Computed properties of Hg4CBr4 (I4/mmm)

Hg4CBr4 was built from Cd4CCl4 (I4/mmm; itself a randomly generated crystal) by replacing Cl by Br, then replacing Cd by Hg.

Method
The geometry is from PBE (Quantum ESPRESSO, 45 Ry cutoff) under symmetry constraints. Values from the machine-learned potential PET-OMat-S and r2SCAN (VASP) follow a separate relaxation.

Computing times, on virtual CPUs of a shared server
Method | k-points | One run
PBE (Quantum ESPRESSO) | 6×6×6 | 77 s on 6 CPUs
r2SCAN (VASP) | 6×6×6 | not given
PET-OMat-S | n/a | under 1 s on 1 CPU
One run is the wall time to compute the 9-atom cell from scratch, at fixed geometry with those k-points, plus any analysis of its bands, orbitals and charges, which differs between methods.

A machine-learned potential finds that this structure, once disturbed, distorts and gains at least 380 meV per atom. The density of states is a broadened average over interpolated bands, and can be 20% or more from the value at the Fermi level itself. The orbitals' densities at the program's own Fermi level add up to more than the PBE density of states. Two such values in three are over 10% too low, and some by half. The formation energy's elemental references include the Br2 molecule and diamond-cubic C.

Properties
Property | PBE | PET-OMat-S | r2SCAN
Formation energy (eV/atom) | 0.293 | 0.258 | n/a
Volume per atom (Å³) | 23.45 | 23.32 | 22.79
Density of states at E_F (states/eV per atom) | 0.19 | n/a | 0.13

It has no band gap in PBE. Local-orbital LDA in the program SIESTA disagrees on the formation energy, giving −0.287 eV/atom.

Stability
At 0 K, PET-OMat-S finds it unstable, with imaginary vibration at the zone centre (down to 205i cm⁻¹). In PBE it is unstable against its elements.

Structure
The crystal is tetragonal (I4/mmm). Its primitive cell in extended XYZ format, in Å:
9
Lattice="-5.0597 0 0 0 5.0597 0 2.5298 -2.5298 -8.2454" pbc="T T T"
C -2.53 2.53 0
Br 0 0 -1.764
Br -2.53 0 -4.123
Br 0 2.53 -4.123
Br -2.53 2.53 -6.481
Hg -2.53 0 0
Hg 0 2.53 0
Hg -2.53 2.53 -2.405
Hg 0 0 -5.84